Relaxed structures from a DFT study of O at the Σ3 (112)[1-10] symmetric tilt grain boundary in bcc Mo

They can include metastable forms and reference structures, such as a clean host or a free molecule. Learned potentials proposed many of the starting structures, and made any amorphous part.

A periodic cell (Mo120O), relaxed in r2SCAN with the first 18 atoms held:
121
Lattice="8.9117 0 0 4.4559 8.186 0 0 0 25.8702" pbc="T T T"
Mo 2.228 0.467 0
Mo 6.684 0.467 0
Mo 2.228 3.196 0
Mo 6.684 3.196 0
Mo 6.684 5.924 0
Mo 11.14 5.924 0
Mo 4.456 2.271 1.358
Mo 8.912 2.271 1.358
Mo 4.456 5 1.358
Mo 8.912 5 1.358
Mo 4.456 7.728 1.358
Mo 8.912 7.728 1.358
Mo 4.456 2.271 24.513
Mo 8.912 2.271 24.513
Mo 4.456 5 24.513
Mo 8.912 5 24.513
Mo 4.456 7.728 24.513
Mo 8.912 7.728 24.513
Mo 2.227 1.395 2.605
Mo 6.683 1.395 2.609
Mo 6.683 4.124 2.609
Mo 11.139 4.124 2.605
Mo 6.683 6.856 2.606
Mo 11.139 6.855 2.603
Mo 4.454 0.487 3.892
Mo 8.909 0.487 3.892
Mo 4.454 3.218 3.891
Mo 8.91 3.218 3.892
Mo 4.454 5.946 3.895
Mo 8.908 5.946 3.894
Mo 2.225 2.332 5.164
Mo 6.68 2.327 5.172
Mo 6.681 5.058 5.171
Mo 11.137 5.072 5.158
Mo 6.681 7.779 5.172
Mo 11.136 7.788 5.177
Mo 4.456 1.445 6.454
Mo 8.906 1.445 6.454
Mo 4.462 4.177 6.458
Mo 8.9 4.177 6.457
Mo 4.453 6.899 6.46
Mo 8.91 6.899 6.46
Mo 2.226 0.544 7.724
Mo 2.226 3.327 7.682
Mo 6.681 0.545 7.758
Mo 6.681 3.279 7.754
Mo 6.681 6.004 7.772
Mo 11.137 6.02 7.76
Mo 4.473 2.4 9.016
Mo 8.888 2.401 9.017
Mo 4.449 5.126 9.038
Mo 8.913 5.125 9.038
Mo 4.455 7.85 9.036
Mo 8.905 7.849 9.037
Mo 2.223 1.652 10.081
Mo 6.678 4.195 10.335
Mo 11.135 4.229 10.319
Mo 6.68 6.883 10.332
Mo 6.679 1.437 10.351
Mo 11.135 6.937 10.351
Mo 4.434 0.612 11.627
Mo 8.92 0.613 11.627
Mo 4.455 3.329 11.564
Mo 8.897 3.329 11.566
Mo 4.446 6.045 11.601
Mo 8.907 6.041 11.602
O 2.224 0.576 11.732
Mo 6.674 2.139 12.977
Mo 2.218 2.214 13.005
Mo 6.675 4.825 13.007
Mo 11.131 4.938 12.981
Mo 11.131 7.67 12.975
Mo 6.675 7.376 13.183
Mo 4.449 0.276 14.331
Mo 8.902 0.276 14.33
Mo 4.424 3.018 14.287
Mo 8.927 3.019 14.288
Mo 4.422 5.723 14.324
Mo 8.929 5.724 14.324
Mo 2.22 1.208 15.582
Mo 6.676 1.231 15.573
Mo 2.221 3.944 15.593
Mo 6.677 3.938 15.581
Mo 6.677 6.653 15.632
Mo 11.133 6.678 15.583
Mo 4.447 2.148 16.857
Mo 8.907 2.148 16.856
Mo 4.447 4.87 16.863
Mo 8.909 4.871 16.864
Mo 4.444 7.604 16.867
Mo 8.911 7.604 16.868
Mo 2.223 0.351 18.146
Mo 6.679 0.352 18.142
Mo 2.222 3.077 18.139
Mo 6.678 3.078 18.142
Mo 11.134 5.807 18.143
Mo 6.678 5.802 18.159
Mo 4.452 1.279 19.422
Mo 8.907 1.278 19.422
Mo 4.45 4.004 19.424
Mo 8.909 4.004 19.423
Mo 4.45 6.735 19.423
Mo 8.909 6.736 19.424
Mo 2.224 2.206 20.713
Mo 6.68 2.208 20.71
Mo 6.68 4.935 20.712
Mo 11.136 4.935 20.712
Mo 6.68 7.667 20.717
Mo 11.136 7.666 20.711
Mo 4.454 0.403 21.987
Mo 8.907 0.402 21.987
Mo 4.453 3.131 21.985
Mo 8.908 3.131 21.985
Mo 4.452 5.86 21.986
Mo 8.909 5.859 21.986
Mo 2.227 1.348 23.268
Mo 6.683 1.346 23.268
Mo 2.227 4.075 23.269
Mo 6.682 4.074 23.27
Mo 6.683 6.804 23.267
Mo 11.138 6.803 23.268

A periodic cell (Mo120O), relaxed in r2SCAN with the first 18 atoms held:
121
Lattice="8.9117 0 0 4.4559 8.186 0 0 0 25.8702" pbc="T T T"
Mo 2.228 0.467 0
Mo 6.684 0.467 0
Mo 2.228 3.196 0
Mo 6.684 3.196 0
Mo 6.684 5.924 0
Mo 11.14 5.924 0
Mo 4.456 2.271 1.358
Mo 8.912 2.271 1.358
Mo 4.456 5 1.358
Mo 8.912 5 1.358
Mo 4.456 7.728 1.358
Mo 8.912 7.728 1.358
Mo 4.456 2.271 24.513
Mo 8.912 2.271 24.513
Mo 4.456 5 24.513
Mo 8.912 5 24.513
Mo 4.456 7.728 24.513
Mo 8.912 7.728 24.513
Mo 2.231 1.38 2.607
Mo 6.689 1.378 2.607
Mo 6.689 4.106 2.608
Mo 11.143 4.106 2.609
Mo 6.689 6.836 2.609
Mo 11.142 6.834 2.608
Mo 4.464 0.459 3.893
Mo 8.919 0.457 3.892
Mo 4.464 3.188 3.89
Mo 8.918 3.187 3.898
Mo 4.462 5.917 3.892
Mo 8.92 5.915 3.895
Mo 2.235 2.289 5.173
Mo 6.698 2.29 5.173
Mo 6.693 5.016 5.173
Mo 11.15 5.014 5.175
Mo 6.692 7.746 5.164
Mo 11.154 7.749 5.172
Mo 4.478 1.393 6.449
Mo 8.924 1.397 6.475
Mo 4.469 4.121 6.455
Mo 8.927 4.118 6.47
Mo 4.469 6.845 6.461
Mo 8.928 6.839 6.456
Mo 2.253 0.48 7.724
Mo 6.701 5.949 7.745
Mo 11.16 5.945 7.742
Mo 6.709 0.491 7.752
Mo 2.243 3.218 7.755
Mo 6.71 3.223 7.75
Mo 4.488 2.328 9.007
Mo 4.449 5.047 9.034
Mo 4.466 7.773 9.029
Mo 8.98 7.772 8.996
Mo 8.908 2.335 9.055
Mo 8.915 5.066 9.053
Mo 2.407 1.29 10.215
Mo 6.687 1.438 10.34
Mo 6.651 4.167 10.319
Mo 11.152 4.191 10.308
Mo 6.665 6.872 10.315
Mo 11.16 6.866 10.315
O 9.86 2.219 11.157
Mo 8.866 0.476 11.606
Mo 4.479 0.567 11.566
Mo 4.434 3.249 11.574
Mo 4.423 5.981 11.595
Mo 8.892 6.139 11.575
Mo 8.71 3.669 11.821
Mo 2.188 2.229 12.982
Mo 6.608 2.234 12.988
Mo 6.582 4.986 13.021
Mo 11.124 4.978 12.969
Mo 6.666 7.68 12.971
Mo 11.108 7.73 12.96
Mo 4.411 0.388 14.293
Mo 8.868 0.394 14.303
Mo 4.387 3.121 14.294
Mo 8.874 5.835 14.279
Mo 4.415 5.871 14.302
Mo 8.857 3.114 14.364
Mo 2.193 1.316 15.547
Mo 6.632 1.312 15.57
Mo 6.635 4.048 15.581
Mo 11.106 4.047 15.574
Mo 6.647 6.781 15.572
Mo 11.097 6.766 15.565
Mo 4.42 2.235 16.846
Mo 4.42 4.967 16.848
Mo 8.877 4.965 16.846
Mo 4.425 7.698 16.85
Mo 8.875 7.691 16.842
Mo 8.877 2.228 16.856
Mo 2.2 0.422 18.133
Mo 6.653 0.42 18.128
Mo 2.2 3.149 18.125
Mo 6.655 3.151 18.133
Mo 6.655 5.881 18.13
Mo 11.111 5.883 18.128
Mo 4.434 1.334 19.411
Mo 8.888 1.337 19.415
Mo 4.432 4.065 19.413
Mo 8.889 4.067 19.413
Mo 4.432 6.793 19.414
Mo 8.888 6.793 19.412
Mo 2.21 2.253 20.704
Mo 6.665 2.251 20.703
Mo 6.665 4.98 20.703
Mo 11.122 4.979 20.702
Mo 6.666 7.709 20.704
Mo 11.123 7.708 20.704
Mo 4.443 0.432 21.979
Mo 8.898 0.432 21.98
Mo 4.443 3.16 21.979
Mo 8.899 3.161 21.981
Mo 4.444 5.889 21.979
Mo 8.899 5.889 21.979
Mo 2.221 1.364 23.263
Mo 6.678 1.363 23.264
Mo 6.678 4.093 23.263
Mo 11.134 4.093 23.265
Mo 6.678 6.821 23.264
Mo 11.133 6.821 23.264

A periodic cell (Mo120O), relaxed in r2SCAN with the first 18 atoms held:
121
Lattice="8.9117 0 0 4.4559 8.186 0 0 0 25.8702" pbc="T T T"
Mo 2.228 0.467 0
Mo 6.684 0.467 0
Mo 2.228 3.196 0
Mo 6.684 3.196 0
Mo 6.684 5.924 0
Mo 11.14 5.924 0
Mo 4.456 2.271 1.358
Mo 8.912 2.271 1.358
Mo 4.456 5 1.358
Mo 8.912 5 1.358
Mo 4.456 7.728 1.358
Mo 8.912 7.728 1.358
Mo 4.456 2.271 24.513
Mo 8.912 2.271 24.513
Mo 4.456 5 24.513
Mo 8.912 5 24.513
Mo 4.456 7.728 24.513
Mo 8.912 7.728 24.513
Mo 2.227 1.371 2.605
Mo 6.682 1.371 2.604
Mo 6.682 4.099 2.604
Mo 11.138 4.099 2.605
Mo 6.683 6.828 2.605
Mo 11.138 6.828 2.605
Mo 4.452 0.444 3.887
Mo 8.908 0.447 3.888
Mo 4.453 3.173 3.888
Mo 8.908 3.174 3.885
Mo 4.452 5.902 3.889
Mo 8.909 5.9 3.888
Mo 2.223 2.267 5.165
Mo 6.677 2.265 5.163
Mo 6.68 4.995 5.164
Mo 11.133 4.995 5.163
Mo 6.679 7.722 5.164
Mo 11.134 7.724 5.164
Mo 4.448 1.361 6.45
Mo 8.907 1.362 6.447
Mo 4.452 4.091 6.449
Mo 4.453 6.817 6.443
Mo 8.903 4.088 6.453
Mo 8.906 6.817 6.452
Mo 2.223 0.452 7.739
Mo 6.675 0.452 7.732
Mo 2.221 3.186 7.738
Mo 6.675 3.182 7.737
Mo 6.679 5.91 7.741
Mo 11.135 5.907 7.736
Mo 4.451 2.28 9.005
Mo 8.908 2.272 9.016
Mo 4.451 5.008 9.016
Mo 8.901 5.004 9.012
Mo 4.441 7.723 8.991
Mo 8.903 7.73 9.018
Mo 2.237 1.368 10.257
Mo 6.657 1.359 10.285
Mo 2.224 4.084 10.3
Mo 6.686 4.089 10.309
Mo 6.675 6.816 10.316
Mo 11.108 6.797 10.298
Mo 8.784 0.395 11.462
Mo 8.899 3.237 11.546
Mo 4.446 0.469 11.558
Mo 4.476 3.209 11.561
Mo 4.447 5.923 11.567
Mo 8.911 5.907 11.557
O 1.047 0.968 12.942
Mo 6.71 2.246 12.938
Mo 2.414 2.425 12.936
Mo 6.681 4.948 12.938
Mo 11.145 5.028 12.938
Mo 6.765 7.624 12.937
Mo 11.067 7.726 12.939
Mo 4.445 0.463 14.314
Mo 4.474 3.202 14.309
Mo 8.898 3.229 14.327
Mo 4.447 5.915 14.305
Mo 8.909 5.9 14.314
Mo 8.778 0.384 14.41
Mo 2.236 1.363 15.616
Mo 6.656 1.355 15.588
Mo 2.223 4.079 15.573
Mo 6.685 4.085 15.565
Mo 6.673 6.812 15.557
Mo 11.104 6.791 15.576
Mo 4.449 2.275 16.867
Mo 8.906 2.267 16.856
Mo 4.45 5.002 16.857
Mo 8.899 4.999 16.86
Mo 4.439 7.718 16.882
Mo 8.902 7.725 16.854
Mo 2.221 0.447 18.133
Mo 6.673 0.446 18.141
Mo 2.219 3.181 18.134
Mo 6.674 3.177 18.136
Mo 6.678 5.905 18.131
Mo 11.133 5.902 18.136
Mo 4.447 1.358 19.422
Mo 8.906 1.358 19.425
Mo 4.451 4.088 19.423
Mo 8.902 4.085 19.419
Mo 4.452 6.813 19.429
Mo 8.904 6.813 19.42
Mo 2.222 2.266 20.707
Mo 6.677 2.264 20.709
Mo 6.68 4.993 20.709
Mo 11.132 4.993 20.709
Mo 6.679 7.721 20.708
Mo 11.134 7.723 20.708
Mo 4.451 0.442 21.984
Mo 8.907 0.445 21.983
Mo 4.453 3.171 21.983
Mo 8.907 3.172 21.985
Mo 4.452 5.9 21.982
Mo 8.909 5.899 21.983
Mo 2.227 1.37 23.267
Mo 6.683 1.369 23.267
Mo 6.682 4.097 23.266
Mo 11.138 4.098 23.267
Mo 6.682 6.827 23.266
Mo 11.138 6.826 23.266

A periodic cell (Mo120O), relaxed in r2SCAN with the first 18 atoms held:
121
Lattice="8.9117 0 0 4.4559 8.186 0 0 0 25.8702" pbc="T T T"
Mo 2.228 0.467 0
Mo 6.684 0.467 0
Mo 2.228 3.196 0
Mo 6.684 3.196 0
Mo 6.684 5.924 0
Mo 11.14 5.924 0
Mo 4.456 2.271 1.358
Mo 8.912 2.271 1.358
Mo 4.456 5 1.358
Mo 8.912 5 1.358
Mo 4.456 7.728 1.358
Mo 8.912 7.728 1.358
Mo 4.456 2.271 24.513
Mo 8.912 2.271 24.513
Mo 4.456 5 24.513
Mo 8.912 5 24.513
Mo 4.456 7.728 24.513
Mo 8.912 7.728 24.513
Mo 2.228 1.374 2.604
Mo 6.681 1.374 2.604
Mo 6.683 4.104 2.605
Mo 11.138 4.104 2.605
Mo 6.682 6.832 2.606
Mo 11.137 6.832 2.607
Mo 8.909 0.443 3.886
Mo 4.453 0.453 3.894
Mo 4.453 3.179 3.885
Mo 8.909 3.182 3.882
Mo 4.452 5.91 3.887
Mo 8.909 5.921 3.88
Mo 2.224 2.278 5.164
Mo 6.678 2.279 5.164
Mo 6.673 5.011 5.165
Mo 11.142 5.011 5.166
Mo 6.68 7.734 5.17
Mo 11.135 7.734 5.17
Mo 8.908 1.371 6.429
Mo 8.908 4.139 6.402
Mo 4.452 1.37 6.46
Mo 4.452 4.097 6.46
Mo 4.453 6.826 6.475
Mo 8.908 6.834 6.466
Mo 2.233 3.2 7.73
Mo 6.67 3.2 7.731
Mo 6.692 5.924 7.746
Mo 11.124 5.924 7.747
Mo 2.218 0.461 7.757
Mo 6.685 0.461 7.757
Mo 8.906 2.402 8.816
Mo 4.451 2.262 9.036
Mo 4.45 5 9.028
Mo 8.906 5.03 9.045
Mo 4.45 7.668 9.007
Mo 8.905 7.76 9.034
Mo 2.226 4.084 10.307
Mo 6.671 4.085 10.307
Mo 6.673 6.799 10.335
Mo 11.136 6.798 10.335
Mo 6.708 1.35 10.358
Mo 2.188 1.351 10.358
O 8.908 1.562 10.606
Mo 4.447 0.476 11.556
Mo 4.448 3.12 11.567
Mo 4.447 5.785 11.599
Mo 8.903 5.952 11.562
Mo 8.901 3.279 11.682
Mo 8.903 0.106 11.918
Mo 2.247 2.221 12.99
Mo 6.644 2.22 12.988
Mo 6.679 4.927 12.965
Mo 11.123 4.929 12.964
Mo 6.724 7.646 12.981
Mo 11.078 7.646 12.978
Mo 4.446 0.407 14.313
Mo 8.904 3.135 14.338
Mo 4.445 3.16 14.298
Mo 8.902 5.833 14.298
Mo 4.446 5.919 14.288
Mo 8.903 0.451 14.437
Mo 2.244 1.327 15.59
Mo 6.652 1.327 15.589
Mo 2.23 4.06 15.575
Mo 6.666 4.059 15.574
Mo 6.678 6.78 15.578
Mo 11.13 6.781 15.578
Mo 4.449 4.982 16.848
Mo 4.449 2.254 16.857
Mo 8.905 2.264 16.887
Mo 8.905 4.977 16.855
Mo 4.449 7.705 16.877
Mo 8.906 7.695 16.855
Mo 2.227 0.433 18.141
Mo 6.674 0.433 18.142
Mo 2.225 3.162 18.139
Mo 6.676 3.163 18.138
Mo 6.68 5.888 18.137
Mo 11.133 5.888 18.138
Mo 4.451 1.342 19.421
Mo 8.908 1.346 19.426
Mo 4.452 4.074 19.421
Mo 8.908 4.079 19.428
Mo 4.452 6.8 19.426
Mo 8.908 6.8 19.42
Mo 2.224 2.258 20.709
Mo 6.68 2.257 20.709
Mo 6.68 4.985 20.708
Mo 11.136 4.985 20.709
Mo 6.679 7.713 20.71
Mo 11.136 7.713 20.71
Mo 4.454 0.437 21.982
Mo 8.909 0.437 21.986
Mo 4.453 3.164 21.982
Mo 8.909 3.164 21.985
Mo 4.453 5.894 21.983
Mo 8.909 5.895 21.986
Mo 2.228 1.365 23.268
Mo 6.683 1.365 23.267
Mo 2.228 4.094 23.267
Mo 6.683 4.094 23.267
Mo 6.683 6.822 23.267
Mo 11.14 6.822 23.268

A periodic cell (Mo120O), relaxed in r2SCAN with the first 18 atoms held:
121
Lattice="8.9117 0 0 4.4559 8.186 0 0 0 25.8702" pbc="T T T"
Mo 2.228 0.467 0
Mo 6.684 0.467 0
Mo 2.228 3.196 0
Mo 6.684 3.196 0
Mo 6.684 5.924 0
Mo 11.14 5.924 0
Mo 4.456 2.271 1.358
Mo 8.912 2.271 1.358
Mo 4.456 5 1.358
Mo 8.912 5 1.358
Mo 4.456 7.728 1.358
Mo 8.912 7.728 1.358
Mo 4.456 2.271 24.513
Mo 8.912 2.271 24.513
Mo 4.456 5 24.513
Mo 8.912 5 24.513
Mo 4.456 7.728 24.513
Mo 8.912 7.728 24.513
Mo 2.227 1.371 2.605
Mo 6.682 1.371 2.604
Mo 6.683 4.1 2.605
Mo 11.139 4.099 2.605
Mo 6.683 6.829 2.605
Mo 11.139 6.829 2.604
Mo 4.454 0.445 3.888
Mo 8.908 0.446 3.886
Mo 4.453 3.175 3.889
Mo 8.91 3.172 3.888
Mo 4.453 5.905 3.888
Mo 8.908 5.902 3.887
Mo 2.222 2.268 5.164
Mo 6.681 2.268 5.164
Mo 6.68 4.995 5.164
Mo 11.135 4.996 5.164
Mo 6.68 7.726 5.165
Mo 11.134 7.724 5.164
Mo 4.453 1.364 6.449
Mo 4.455 4.09 6.443
Mo 4.452 6.82 6.447
Mo 8.905 6.82 6.45
Mo 8.905 1.361 6.453
Mo 8.907 4.09 6.452
Mo 2.223 0.46 7.738
Mo 6.677 0.455 7.737
Mo 2.224 3.18 7.736
Mo 6.68 3.183 7.741
Mo 6.68 5.911 7.739
Mo 11.132 5.911 7.732
Mo 4.453 2.281 9.016
Mo 8.902 2.277 9.013
Mo 4.443 4.996 8.991
Mo 8.905 5.003 9.019
Mo 4.454 7.732 9.017
Mo 8.909 7.74 9.006
Mo 2.225 1.357 10.3
Mo 6.688 1.363 10.309
Mo 6.677 4.089 10.317
Mo 11.11 4.071 10.298
Mo 6.695 6.827 10.257
Mo 11.115 6.818 10.286
Mo 8.901 0.511 11.546
Mo 4.331 5.855 11.463
Mo 4.477 0.482 11.562
Mo 4.449 3.197 11.567
Mo 8.912 3.182 11.557
Mo 8.904 5.929 11.557
Mo 6.683 2.22 12.938
Mo 2.235 2.3 12.938
Mo 6.767 4.896 12.938
Mo 11.069 4.999 12.94
O 5.504 6.427 12.945
Mo 11.168 7.704 12.938
Mo 6.87 7.884 12.935
Mo 4.475 0.472 14.309
Mo 8.9 0.499 14.328
Mo 4.449 3.186 14.305
Mo 8.91 3.17 14.314
Mo 8.902 5.919 14.314
Mo 4.323 5.839 14.41
Mo 2.224 1.35 15.574
Mo 6.686 1.355 15.565
Mo 6.674 4.082 15.557
Mo 11.105 4.061 15.577
Mo 6.693 6.82 15.617
Mo 11.113 6.812 15.588
Mo 4.451 2.272 16.857
Mo 8.9 2.269 16.861
Mo 4.441 4.988 16.882
Mo 8.903 4.995 16.854
Mo 4.452 7.723 16.856
Mo 8.906 7.731 16.867
Mo 6.675 0.448 18.136
Mo 2.22 0.452 18.134
Mo 2.222 3.173 18.137
Mo 6.679 3.175 18.132
Mo 6.678 5.903 18.133
Mo 11.129 5.903 18.141
Mo 4.452 1.358 19.423
Mo 8.903 1.356 19.419
Mo 4.453 4.083 19.43
Mo 8.905 4.084 19.42
Mo 4.451 6.814 19.425
Mo 8.903 6.814 19.422
Mo 2.221 2.264 20.709
Mo 6.68 2.264 20.709
Mo 6.679 4.991 20.709
Mo 11.134 4.993 20.709
Mo 6.679 7.722 20.707
Mo 11.133 7.721 20.709
Mo 4.453 0.442 21.983
Mo 8.908 0.442 21.985
Mo 4.452 3.171 21.982
Mo 8.909 3.169 21.983
Mo 4.452 5.901 21.983
Mo 8.907 5.899 21.984
Mo 2.227 1.369 23.267
Mo 6.682 1.368 23.267
Mo 6.683 4.098 23.266
Mo 11.138 4.097 23.267
Mo 6.683 6.827 23.267
Mo 11.139 6.825 23.267

A periodic cell (Mo120O), relaxed in r2SCAN with the first 18 atoms held:
121
Lattice="8.9117 0 0 4.4559 8.186 0 0 0 25.8702" pbc="T T T"
Mo 2.228 0.467 0
Mo 6.684 0.467 0
Mo 2.228 3.196 0
Mo 6.684 3.196 0
Mo 6.684 5.924 0
Mo 11.14 5.924 0
Mo 4.456 2.271 1.358
Mo 8.912 2.271 1.358
Mo 4.456 5 1.358
Mo 8.912 5 1.358
Mo 4.456 7.728 1.358
Mo 8.912 7.728 1.358
Mo 4.456 2.271 24.513
Mo 8.912 2.271 24.513
Mo 4.456 5 24.513
Mo 8.912 5 24.513
Mo 4.456 7.728 24.513
Mo 8.912 7.728 24.513
Mo 2.227 1.371 2.606
Mo 6.683 1.378 2.611
Mo 6.683 4.104 2.604
Mo 11.139 4.111 2.596
Mo 6.683 6.835 2.604
Mo 11.139 6.849 2.589
Mo 4.454 0.451 3.894
Mo 8.909 0.451 3.894
Mo 4.457 3.186 3.886
Mo 8.906 3.186 3.885
Mo 4.464 5.918 3.889
Mo 8.898 5.919 3.89
Mo 2.225 2.275 5.142
Mo 11.136 5.063 5.097
Mo 6.68 2.275 5.174
Mo 6.681 5.003 5.177
Mo 6.681 7.734 5.189
Mo 11.137 7.744 5.177
Mo 4.471 4.113 6.442
Mo 8.891 4.112 6.442
Mo 4.457 1.369 6.46
Mo 8.902 1.37 6.46
Mo 4.456 6.833 6.47
Mo 8.907 6.834 6.47
Mo 2.226 3.38 7.501
Mo 11.136 5.944 7.75
Mo 2.224 0.426 7.767
Mo 6.681 0.451 7.771
Mo 6.68 3.153 7.78
Mo 6.68 5.908 7.763
Mo 4.458 4.984 9.038
Mo 8.902 4.984 9.037
O 2.221 2.203 9.062
Mo 4.46 2.251 9.063
Mo 8.899 2.25 9.063
Mo 4.441 7.699 9.075
Mo 8.916 7.699 9.076
Mo 6.677 1.331 10.325
Mo 6.678 4.027 10.337
Mo 11.133 6.751 10.348
Mo 2.222 4.052 10.353
Mo 6.678 6.722 10.369
Mo 2.221 1.1 10.674
Mo 4.486 0.367 11.639
Mo 8.865 0.367 11.64
Mo 4.457 3.122 11.614
Mo 8.895 3.121 11.614
Mo 4.449 5.838 11.612
Mo 8.903 5.837 11.613
Mo 2.217 2.193 13.016
Mo 6.674 2.198 12.976
Mo 6.674 4.914 12.967
Mo 11.13 4.916 12.957
Mo 11.13 7.654 12.971
Mo 6.675 7.605 13.066
Mo 4.439 0.399 14.341
Mo 8.911 0.398 14.341
Mo 4.45 3.134 14.331
Mo 8.9 3.134 14.331
Mo 4.436 5.854 14.33
Mo 8.915 5.854 14.33
Mo 2.22 1.312 15.606
Mo 6.676 1.305 15.577
Mo 2.22 4.038 15.587
Mo 6.676 4.037 15.578
Mo 6.676 6.756 15.584
Mo 11.132 6.766 15.581
Mo 4.452 2.241 16.866
Mo 8.904 2.241 16.866
Mo 4.448 4.967 16.864
Mo 8.908 4.968 16.864
Mo 4.449 7.695 16.867
Mo 8.907 7.695 16.867
Mo 2.223 0.42 18.142
Mo 6.679 0.421 18.14
Mo 2.223 3.153 18.145
Mo 6.679 3.15 18.137
Mo 6.679 5.877 18.14
Mo 11.135 5.88 18.14
Mo 4.452 1.336 19.426
Mo 8.907 1.336 19.426
Mo 4.451 4.064 19.426
Mo 8.909 4.064 19.426
Mo 4.45 6.792 19.427
Mo 8.909 6.793 19.427
Mo 2.224 2.249 20.712
Mo 6.68 2.25 20.711
Mo 6.68 4.978 20.71
Mo 11.136 4.978 20.712
Mo 6.68 7.707 20.712
Mo 11.136 7.707 20.711
Mo 4.453 0.432 21.986
Mo 8.91 0.432 21.986
Mo 4.453 3.16 21.986
Mo 8.91 3.161 21.986
Mo 4.454 5.889 21.985
Mo 8.909 5.889 21.985
Mo 2.227 1.362 23.269
Mo 6.683 1.363 23.268
Mo 2.227 4.092 23.269
Mo 6.683 4.091 23.269
Mo 6.683 6.82 23.268
Mo 11.139 6.821 23.267

A periodic cell (Mo120O), relaxed in r2SCAN with the first 18 atoms held:
121
Lattice="8.9117 0 0 4.4559 8.186 0 0 0 25.8702" pbc="T T T"
Mo 2.228 0.467 0
Mo 6.684 0.467 0
Mo 2.228 3.196 0
Mo 6.684 3.196 0
Mo 6.684 5.924 0
Mo 11.14 5.924 0
Mo 4.456 2.271 1.358
Mo 8.912 2.271 1.358
Mo 4.456 5 1.358
Mo 8.912 5 1.358
Mo 4.456 7.728 1.358
Mo 8.912 7.728 1.358
Mo 4.456 2.271 24.513
Mo 8.912 2.271 24.513
Mo 4.456 5 24.513
Mo 8.912 5 24.513
Mo 4.456 7.728 24.513
Mo 8.912 7.728 24.513
Mo 2.233 1.375 2.606
Mo 6.688 1.375 2.607
Mo 6.689 4.103 2.606
Mo 11.144 4.103 2.607
Mo 6.689 6.832 2.607
Mo 11.145 6.832 2.606
Mo 4.465 0.45 3.891
Mo 8.92 0.45 3.89
Mo 4.464 3.179 3.891
Mo 8.92 3.179 3.889
Mo 4.465 5.908 3.89
Mo 8.92 5.907 3.892
Mo 2.24 2.277 5.169
Mo 6.696 2.278 5.168
Mo 6.696 5.006 5.168
Mo 11.151 5.005 5.168
Mo 6.696 7.734 5.168
Mo 11.152 7.734 5.168
Mo 4.473 1.371 6.458
Mo 8.929 1.374 6.456
Mo 4.474 4.101 6.456
Mo 8.929 4.102 6.46
Mo 4.473 6.829 6.457
Mo 8.929 6.829 6.458
Mo 2.251 0.467 7.743
Mo 6.706 0.47 7.74
Mo 2.251 3.196 7.744
Mo 6.706 3.197 7.742
Mo 6.708 5.925 7.743
Mo 11.162 5.924 7.742
Mo 4.481 2.296 9.021
Mo 8.94 2.291 9.024
Mo 4.483 5.018 9.02
Mo 8.939 5.015 9.024
Mo 8.938 7.744 9.026
Mo 4.484 7.75 9.012
Mo 2.26 1.373 10.306
Mo 6.716 1.377 10.298
Mo 2.252 4.105 10.312
Mo 6.719 4.099 10.304
Mo 6.72 6.824 10.302
Mo 11.17 6.828 10.288
Mo 4.486 0.485 11.545
Mo 8.957 0.46 11.548
Mo 4.491 5.928 11.539
Mo 4.492 3.203 11.568
Mo 8.948 3.192 11.576
Mo 8.947 5.926 11.593
Mo 2.271 2.303 12.908
Mo 6.716 2.292 12.903
Mo 6.726 5.017 12.919
Mo 11.184 5.015 12.907
Mo 6.733 7.744 12.918
Mo 11.177 7.759 12.87
Mo 9.017 0.586 14.225
Mo 4.529 5.947 14.238
Mo 4.488 0.495 14.251
Mo 4.458 3.22 14.288
Mo 8.929 3.23 14.29
Mo 8.914 5.978 14.274
Mo 11.42 7.029 15.348
Mo 2.259 1.4 15.542
Mo 6.7 1.407 15.528
Mo 2.247 4.102 15.522
Mo 6.66 4.094 15.541
Mo 6.691 6.838 15.54
O 10.036 6.009 16.259
Mo 4.442 2.283 16.831
Mo 8.909 2.268 16.836
Mo 4.459 5.029 16.827
Mo 4.498 7.761 16.827
Mo 8.906 7.765 16.835
Mo 8.676 4.822 16.971
Mo 2.235 0.461 18.12
Mo 6.69 0.475 18.112
Mo 2.212 3.181 18.127
Mo 6.648 5.916 18.139
Mo 11.136 5.921 18.124
Mo 6.592 3.136 18.156
Mo 4.424 1.348 19.411
Mo 8.893 1.356 19.421
Mo 4.427 4.088 19.409
Mo 8.881 4.068 19.442
Mo 4.429 6.82 19.414
Mo 8.885 6.812 19.428
Mo 2.213 2.263 20.703
Mo 6.661 2.257 20.708
Mo 6.656 4.991 20.712
Mo 11.125 4.999 20.697
Mo 6.667 7.725 20.706
Mo 11.122 7.719 20.695
Mo 4.442 0.44 21.977
Mo 8.901 0.439 21.98
Mo 4.438 3.171 21.978
Mo 8.902 3.17 21.989
Mo 4.443 5.901 21.98
Mo 8.899 5.898 21.985
Mo 2.222 1.368 23.267
Mo 6.678 1.366 23.265
Mo 6.675 4.095 23.267
Mo 11.134 4.096 23.267
Mo 6.677 6.826 23.266
Mo 11.133 6.824 23.261
